Relaxed structures: Cmcm AgCuS(001) on F-43m GaAs(111)B

4 cells of AgCuS(001) on 4 of GaAs(111)B, with [110] along [10-1]; the film is strained by +3.0% and +1.6% in the plane and −4.0% along its normal. The learned potential PET-MAD placed the film on the substrate, for up to three pairs of terminations. DFT then relaxed up to 6 Å on each side of the interface, with the rest of the substrate held and the rest of the film rigid, and the same atoms of each slab alone.

The interface (24 Ag, 28 As, 24 Cu, 28 Ga and 24 S atoms), relaxed in r2SCAN+rVV10:
128
Lattice="7.9899 0 0 -3.9949 6.9194 0 0 0 60.48" pbc="T T F"
As -2.003 5.761 7.198
Ga -2.003 3.704 8.756
Ga -3.782 6.794 8.764
Ga -0.223 6.79 8.766
As 5.984 1.148 9.285
Ga 1.994 3.463 9.639
As 1.994 1.129 9.904
As -0.03 4.619 9.904
As 4.017 4.624 9.907
Ga 5.992 1.155 12.002
Ga 1.997 1.166 12.325
Ga 0.011 4.606 12.325
Ga 3.985 4.607 12.329
As 0 2.307 13.06
As 3.995 2.307 13.06
As -1.998 5.766 13.06
As 1.998 5.766 13.06
Ga 0 2.307 15.506
Ga 3.995 2.307 15.506
Ga -1.998 5.766 15.506
Ga 1.998 5.766 15.506
As 0 0 16.322
As 3.995 0 16.322
As -1.997 3.46 16.322
As 1.997 3.46 16.322
Ga 0 0 18.768
Ga 3.995 0 18.768
Ga -1.997 3.46 18.768
Ga 1.997 3.46 18.768
As 1.998 1.153 19.583
As 5.992 1.153 19.583
As 0 4.613 19.583
As 3.995 4.613 19.583
Ga 1.998 1.153 22.03
Ga 5.992 1.153 22.03
Ga 0 4.613 22.03
Ga 3.995 4.613 22.03
As 0 2.307 22.845
As 3.995 2.307 22.845
As -1.998 5.766 22.845
As 1.998 5.766 22.845
Ga -0.019 2.295 25.288
Ga 3.997 2.316 25.299
Ga -2.009 5.78 25.288
Ga 2.005 5.782 25.285
As 7.988 0.001 26.123
As -1.991 3.483 26.121
As 1.975 3.469 26.062
As 0 6.915 26.098
Ga 3.925 0.045 28.54
Ga 2.023 3.412 28.49
Ga 5.891 3.427 28.57
Ga 3.927 6.893 28.574
S 0.002 4.61 29.237
As 1.916 1.142 29.413
As 5.95 1.13 29.42
As 3.93 4.613 29.456
Ag 0.791 4.983 31.506
Ag 2.622 1.631 31.724
Ag 6.557 1.57 31.756
Ag 3.864 4.442 31.959
S -2.325 5.643 33.561
S 1.701 5.709 33.645
Cu -0.35 6.765 33.614
S -0.158 2.225 33.727
Cu 1.929 3.445 33.718
Cu 3.742 6.842 33.699
S 3.842 2.164 33.773
Cu 5.885 3.416 33.753
Ag 0.331 4.869 35.536
Ag 2.388 1.404 35.59
Ag 6.482 1.46 35.649
Ag 4.488 4.967 35.636
S 1.096 0.689 37.536
S 5.091 0.689 37.536
Cu 1.09 2.978 37.538
Cu 5.085 2.978 37.538
S -0.901 4.149 37.536
S 3.094 4.149 37.536
Cu -0.907 6.438 37.538
Cu 3.088 6.438 37.538
Ag 2.402 1.409 39.487
Ag 6.397 1.409 39.487
Ag 0.405 4.868 39.487
Ag 4.4 4.868 39.487
S -0.272 2.123 41.43
S 3.723 2.123 41.43
Cu 1.728 3.297 41.435
Cu 5.724 3.297 41.435
S -2.27 5.583 41.43
S 1.725 5.583 41.43
Cu -0.269 6.757 41.435
Cu 3.726 6.757 41.435
Ag 2.415 1.411 43.382
Ag 6.41 1.411 43.382
Ag 0.418 4.87 43.382
Ag 4.413 4.87 43.382
S 1.096 0.689 45.324
S 5.091 0.689 45.324
Cu 1.09 2.978 45.326
Cu 5.085 2.978 45.326
S -0.901 4.149 45.324
S 3.094 4.149 45.324
Cu -0.907 6.438 45.326
Cu 3.088 6.438 45.326
Ag 2.402 1.409 47.274
Ag 6.397 1.409 47.274
Ag 0.405 4.868 47.274
Ag 4.4 4.868 47.274
S -0.195 2.301 49.117
S -2.114 5.625 49.116
S 1.867 5.704 49.11
Cu 3.926 6.901 49.114
S 3.737 2.172 49.205
Cu 5.703 3.313 49.172
Cu 1.855 3.447 49.194
Cu -0.098 6.826 49.195
Ag 1.865 1.099 50.81
Ag 6.693 1.754 51.2
Ag 4.828 4.956 51.192
Ag 1.671 5.633 51.572
Cu 3.665 0.545 52.838
Cu 2.274 2.957 52.836
Cu 4.874 2.843 52.928
Cu 3.751 6.809 52.927
S 5.741 0.877 53.265
S 1.608 0.967 53.296
S 3.608 4.58 53.261

The strained slab of Cmcm AgCuS(001) alone (24 Ag, 24 Cu and 24 S atoms), relaxed in r2SCAN+rVV10:
72
Lattice="7.9899 0 0 -3.9949 6.9194 0 0 0 38.4" pbc="T T F"
S -0.357 4.502 7.441
Ag -0.274 2.869 9.189
Ag -1.717 5.336 9.222
Ag 1.122 5.335 9.158
Ag 1.95 1.175 9.871
S 3.873 2.274 11.232
Cu 5.866 3.427 11.349
Cu 0.013 0.039 11.422
Cu 4.01 0.016 11.409
Cu 1.971 3.518 11.413
S 1.988 5.793 11.355
S -0.107 2.29 11.522
S -2.089 5.732 11.568
Ag 6.206 1.353 13.131
Ag 4.241 4.754 13.145
Ag 0.417 4.899 13.211
Ag 2.584 1.53 13.313
S 1.097 0.685 15.198
S 5.092 0.685 15.198
Cu 1.091 2.974 15.199
Cu 5.086 2.974 15.199
S -0.9 4.145 15.198
S 3.095 4.145 15.198
Cu -0.906 6.434 15.199
Cu 3.089 6.434 15.199
Ag 2.403 1.405 17.148
Ag 6.398 1.405 17.148
Ag 0.405 4.864 17.148
Ag 4.4 4.864 17.148
S -0.271 2.119 19.092
S 3.724 2.119 19.092
Cu 1.729 3.293 19.096
Cu 5.724 3.293 19.096
S -2.269 5.579 19.092
S 1.726 5.579 19.092
Cu -0.268 6.753 19.096
Cu 3.727 6.753 19.096
Ag 2.416 1.407 21.043
Ag 6.411 1.407 21.043
Ag 0.419 4.866 21.043
Ag 4.414 4.866 21.043
S 1.097 0.685 22.985
S 5.092 0.685 22.985
Cu 1.091 2.974 22.987
Cu 5.086 2.974 22.987
S -0.9 4.145 22.985
S 3.095 4.145 22.985
Cu -0.906 6.434 22.987
Cu 3.089 6.434 22.987
Ag 2.403 1.405 24.935
Ag 6.398 1.405 24.935
Ag 0.405 4.864 24.935
Ag 4.4 4.864 24.935
S -0.194 2.297 26.778
Cu 5.704 3.309 26.833
S -2.114 5.621 26.777
S 1.868 5.701 26.771
Cu 3.927 6.898 26.776
S 3.738 2.168 26.866
Cu 1.856 3.443 26.856
Cu -0.097 6.822 26.856
Ag 1.866 1.095 28.472
Ag 6.693 1.75 28.861
Ag 4.829 4.952 28.853
Ag 1.672 5.629 29.233
Cu 3.666 0.542 30.5
Cu 2.274 2.953 30.497
Cu 4.875 2.839 30.589
Cu 3.752 6.806 30.588
S 5.742 0.873 30.926
S 3.609 4.576 30.922
S 1.608 0.963 30.958

The interface (24 Ag, 28 As, 24 Cu, 28 Ga and 24 S atoms), relaxed in r2SCAN+rVV10:
128
Lattice="7.9899 0 0 -3.9949 6.9194 0 0 0 57.6" pbc="T T F"
Ga 3.992 2.481 6.75
Ga 2.153 5.671 6.746
As -0.003 0.291 6.834
As -1.746 3.308 6.832
As 1.741 3.31 6.831
Ga -2.154 5.673 6.75
As 0 6.915 6.894
Ga 0.002 0.004 9.315
Ga -1.991 3.454 9.315
Ga 1.993 3.455 9.312
Ga 0.003 6.918 9.389
As 1.993 1.155 10.179
As 6.001 1.155 10.18
As 0.002 4.604 10.179
As 3.996 4.611 10.169
Ga 1.998 1.153 12.616
Ga 5.992 1.153 12.616
Ga 0 4.613 12.616
Ga 3.995 4.613 12.616
As 0 2.307 13.432
As 3.995 2.307 13.432
As -1.998 5.766 13.432
As 1.998 5.766 13.432
Ga 0 2.307 15.878
Ga 3.995 2.307 15.878
Ga -1.998 5.766 15.878
Ga 1.998 5.766 15.878
As 0 0 16.694
As 3.995 0 16.694
As -1.997 3.46 16.694
As 1.997 3.46 16.694
Ga 0 0 19.14
Ga 3.995 0 19.14
Ga -1.997 3.46 19.14
Ga 1.997 3.46 19.14
As 1.998 1.153 19.955
As 5.992 1.153 19.955
As 0 4.613 19.955
As 3.995 4.613 19.955
Ga 1.998 1.153 22.402
Ga 5.992 1.153 22.402
Ga 0 4.613 22.402
Ga 3.995 4.613 22.402
As -0.002 2.307 23.172
As 3.991 2.299 23.241
As -1.989 5.774 23.229
As 1.994 5.768 23.225
Ga 0.056 2.287 25.591
Ga 3.903 2.252 25.709
Ga 2.026 5.751 25.681
Ga -1.98 5.882 25.687
As -2.001 3.474 26.267
As -0.003 0.044 26.508
As 1.955 3.458 26.533
As 0.071 6.898 26.661
S -1.836 3.42 28.527
Ag 5.128 1.003 28.944
Ag 7.848 0.092 28.991
Ag 1.542 3.603 28.985
Ag -0.859 5.938 29
Ga 4.071 4.433 29.305
S 2.933 0.488 31.176
Cu 0.953 6.296 31.23
S 6.896 0.576 31.27
Cu 2.932 2.821 31.298
S 0.912 3.974 31.324
Cu -1.079 2.88 31.434
Cu -3.054 6.356 31.381
S 4.934 4.009 31.591
Ag 2.9 5.711 33.117
Ag 4.894 2.154 33.162
Ag 0.988 2.277 33.171
Ag -0.996 5.883 33.212
S 0.947 0.853 35.169
S 4.942 0.853 35.169
Cu -1.038 1.992 35.171
Cu 2.957 1.992 35.171
S -1.051 4.313 35.169
S 2.944 4.313 35.169
Cu -3.036 5.452 35.171
Cu 0.959 5.452 35.171
Ag 0.977 2.343 37.12
Ag 4.972 2.343 37.12
Ag -1.021 5.803 37.12
Ag 2.974 5.803 37.12
S 3.016 0.385 39.063
S 7.011 0.385 39.063
Cu -0.996 2.704 39.068
Cu 2.999 2.704 39.068
S 1.018 3.844 39.063
S 5.013 3.844 39.063
Cu -2.993 6.164 39.068
Cu 1.002 6.164 39.068
Ag 0.982 2.356 41.015
Ag 4.976 2.356 41.015
Ag -1.016 5.816 41.015
Ag 2.979 5.816 41.015
S 0.947 0.853 42.957
S 4.942 0.853 42.957
Cu -1.038 1.992 42.959
Cu 2.957 1.992 42.959
S -1.051 4.313 42.957
S 2.944 4.313 42.957
Cu -3.036 5.452 42.959
Cu 0.959 5.452 42.959
Ag 0.977 2.343 44.907
Ag 4.972 2.343 44.907
Ag -1.021 5.803 44.907
Ag 2.974 5.803 44.907
S 2.981 0.568 46.743
Cu 2.974 2.95 46.747
S 0.902 4 46.75
S 5.054 4 46.749
S 6.975 0.421 46.838
Cu -1.02 2.694 46.805
Cu -2.967 6.347 46.828
Cu 0.935 6.349 46.827
Ag 2.974 5.183 48.443
Ag 0.825 2.772 48.833
Ag 5.11 2.758 48.825
Ag 2.945 0.363 49.205
Cu -3.637 6.466 50.471
Cu 1.569 6.466 50.469
Cu 6.963 1.742 50.561
Cu 2.966 2.752 50.56
S 1.109 1.509 50.898
S 4.825 1.514 50.894
S 2.959 4.894 50.929

The interface (24 Ag, 28 As, 24 Cu, 28 Ga and 24 S atoms), relaxed in r2SCAN+rVV10:
128
Lattice="7.9899 0 0 -3.9949 6.9194 0 0 0 60.48" pbc="T T F"
Ga 3.992 2.481 7.522
Ga -2.154 5.673 7.523
Ga 2.153 5.671 7.518
As -0.003 0.291 7.606
As -1.746 3.308 7.605
As 1.741 3.31 7.603
As 0 6.915 7.666
Ga 0.002 0.004 10.087
Ga -1.991 3.454 10.087
Ga 1.993 3.455 10.085
Ga 0.003 6.918 10.162
As 3.996 4.611 10.941
As 1.993 1.155 10.952
As 6.001 1.155 10.953
As 0.002 4.604 10.952
Ga 1.998 1.153 13.389
Ga 5.992 1.153 13.389
Ga 0 4.613 13.389
Ga 3.995 4.613 13.389
As 0 2.307 14.204
As 3.995 2.307 14.204
As -1.998 5.766 14.204
As 1.998 5.766 14.204
Ga 0 2.307 16.65
Ga 3.995 2.307 16.65
Ga -1.998 5.766 16.65
Ga 1.998 5.766 16.65
As 0 0 17.466
As 3.995 0 17.466
As -1.997 3.46 17.466
As 1.997 3.46 17.466
Ga 0 0 19.912
Ga 3.995 0 19.912
Ga -1.997 3.46 19.912
Ga 1.997 3.46 19.912
As 1.998 1.153 20.728
As 5.992 1.153 20.728
As 0 4.613 20.728
As 3.995 4.613 20.728
Ga 1.998 1.153 23.174
Ga 5.992 1.153 23.174
Ga 0 4.613 23.174
Ga 3.995 4.613 23.174
As -1.999 5.762 23.947
As -0.009 2.31 23.967
As 3.999 2.309 23.968
As 1.994 5.768 24.065
Ga -0.058 2.325 26.413
Ga 4.011 2.33 26.41
Ga -2.023 5.727 26.375
Ga 1.958 5.774 26.587
As 0.054 0.035 27.261
As 3.863 0.052 27.295
As 1.974 3.376 27.254
As 5.973 3.475 27.279
Ga 1.973 1.082 29.181
Cu -2.07 3.676 29.639
Cu 1.92 3.685 29.584
Cu 0.227 6.683 29.649
Cu 3.743 6.759 29.605
S 5.947 1.241 30.126
S 3.93 4.538 30.215
S -0.073 4.501 30.287
Ag 0.501 2.015 31.243
Ag 3.451 2.04 31.225
Ag -2.06 6.33 31.32
Ag 2.023 6.272 31.706
Cu 5.963 2.823 33.648
S -2.034 5.107 33.613
S -0.096 1.608 33.686
S 3.999 1.595 33.679
Cu 1.973 2.646 33.665
Cu -0.002 6.195 33.673
Cu 3.977 6.22 33.681
S 1.963 4.978 33.761
Ag -0.033 3.167 35.573
Ag 3.962 3.167 35.573
Ag -2.031 6.627 35.573
Ag 1.964 6.627 35.573
Cu -0.008 0.068 37.521
Cu 3.987 0.068 37.521
S 2.006 1.208 37.517
S 6.001 1.208 37.517
Cu -2.006 3.528 37.521
Cu 1.989 3.528 37.521
S 0.008 4.668 37.517
S 4.003 4.668 37.517
Ag -0.028 3.179 39.468
Ag 3.967 3.179 39.468
Ag -2.026 6.639 39.468
Ag 1.969 6.639 39.468
S -0.063 1.676 41.41
S 3.932 1.676 41.41
Cu 1.947 2.815 41.412
Cu 5.942 2.815 41.412
S -2.061 5.136 41.41
S 1.934 5.136 41.41
Cu -0.051 6.275 41.412
Cu 3.944 6.275 41.412
Ag -0.033 3.167 43.361
Ag 3.962 3.167 43.361
Ag -2.031 6.627 43.361
Ag 1.964 6.627 43.361
Cu -0.008 0.068 45.309
Cu 3.987 0.068 45.309
S 2.006 1.208 45.304
S 6.001 1.208 45.304
Cu -2.006 3.528 45.309
Cu 1.989 3.528 45.309
S 0.008 4.668 45.304
S 4.003 4.668 45.304
Ag 1.997 6.412 47.195
Ag 0.022 3.346 47.348
Ag -2.006 6.621 47.301
Ag 3.952 3.361 47.356
S -0.004 1.427 48.954
S 3.973 1.432 48.951
Cu 5.981 2.478 49.079
Cu 1.981 2.601 49.129
S -2.002 4.787 49.136
Cu -0.033 5.947 49.056
Cu 4.015 5.932 49.067
S 1.988 4.903 49.271
Ag 5.973 0.206 50.609
Ag 0.559 1.283 51.299
Ag 3.413 1.301 51.299
Ag -1.999 5.735 51.341
S 1.989 0.498 53.057

The strained slab of Cmcm AgCuS(001) alone (24 Ag, 24 Cu and 24 S atoms), relaxed in r2SCAN+rVV10:
72
Lattice="7.9899 0 0 -3.9949 6.9194 0 0 0 38.4" pbc="T T F"
S 5.815 0.777 7.37
S 3.973 4.101 7.373
S -0.302 4.144 7.517
Cu 1.838 3.883 7.729
Cu 3.195 6.081 7.696
Cu 5.864 2.903 7.835
Cu 0.464 6.11 7.822
Ag -2.619 5.235 9.239
Ag 3.683 2.845 9.493
Ag -0.011 2.934 9.594
Ag 5.971 0.433 9.867
S 1.985 5.287 11.524
S 3.887 1.704 11.621
Cu 5.931 2.73 11.607
Cu 1.921 2.999 11.581
S -1.971 5.127 11.608
Cu 4.039 6.221 11.554
Cu -0.041 6.287 11.596
S 0.02 1.678 11.655
Ag -0.056 3.309 13.496
Ag 3.939 3.309 13.496
Ag -2.054 6.769 13.496
Ag 1.941 6.769 13.496
Cu -0.031 0.21 15.444
Cu 3.963 0.21 15.444
S 1.983 1.35 15.44
S 5.978 1.35 15.44
Cu -2.029 3.67 15.444
Cu 1.966 3.67 15.444
S -0.015 4.81 15.44
S 3.98 4.81 15.44
Ag -0.051 3.321 17.392
Ag 3.943 3.321 17.392
Ag -2.049 6.781 17.392
Ag 1.946 6.781 17.392
S -0.086 1.819 19.334
S 3.909 1.819 19.334
Cu 1.924 2.958 19.335
Cu 5.919 2.958 19.335
S -2.084 5.278 19.334
S 1.911 5.278 19.334
Cu -0.074 6.417 19.335
Cu 3.921 6.417 19.335
Ag -0.056 3.309 21.284
Ag 3.939 3.309 21.284
Ag -2.054 6.769 21.284
Ag 1.941 6.769 21.284
Cu -0.031 0.21 23.232
Cu 3.963 0.21 23.232
S 1.983 1.35 23.228
S 5.978 1.35 23.228
Cu -2.029 3.67 23.232
Cu 1.966 3.67 23.232
S -0.015 4.81 23.228
S 3.98 4.81 23.228
Ag 1.973 6.554 25.119
Ag -2.029 6.763 25.224
Ag -0.002 3.489 25.271
Ag 3.929 3.503 25.279
S -0.027 1.569 26.878
S 3.95 1.574 26.874
Cu 5.958 2.62 27.002
Cu -0.056 6.089 26.979
Cu 3.992 6.074 26.99
Cu 1.958 2.743 27.052
S -2.025 4.93 27.059
S 1.965 5.045 27.194
Ag 5.95 0.348 28.533
Ag 0.536 1.425 29.223
Ag 3.39 1.443 29.222
Ag -2.022 5.877 29.264
S 1.966 0.64 30.98
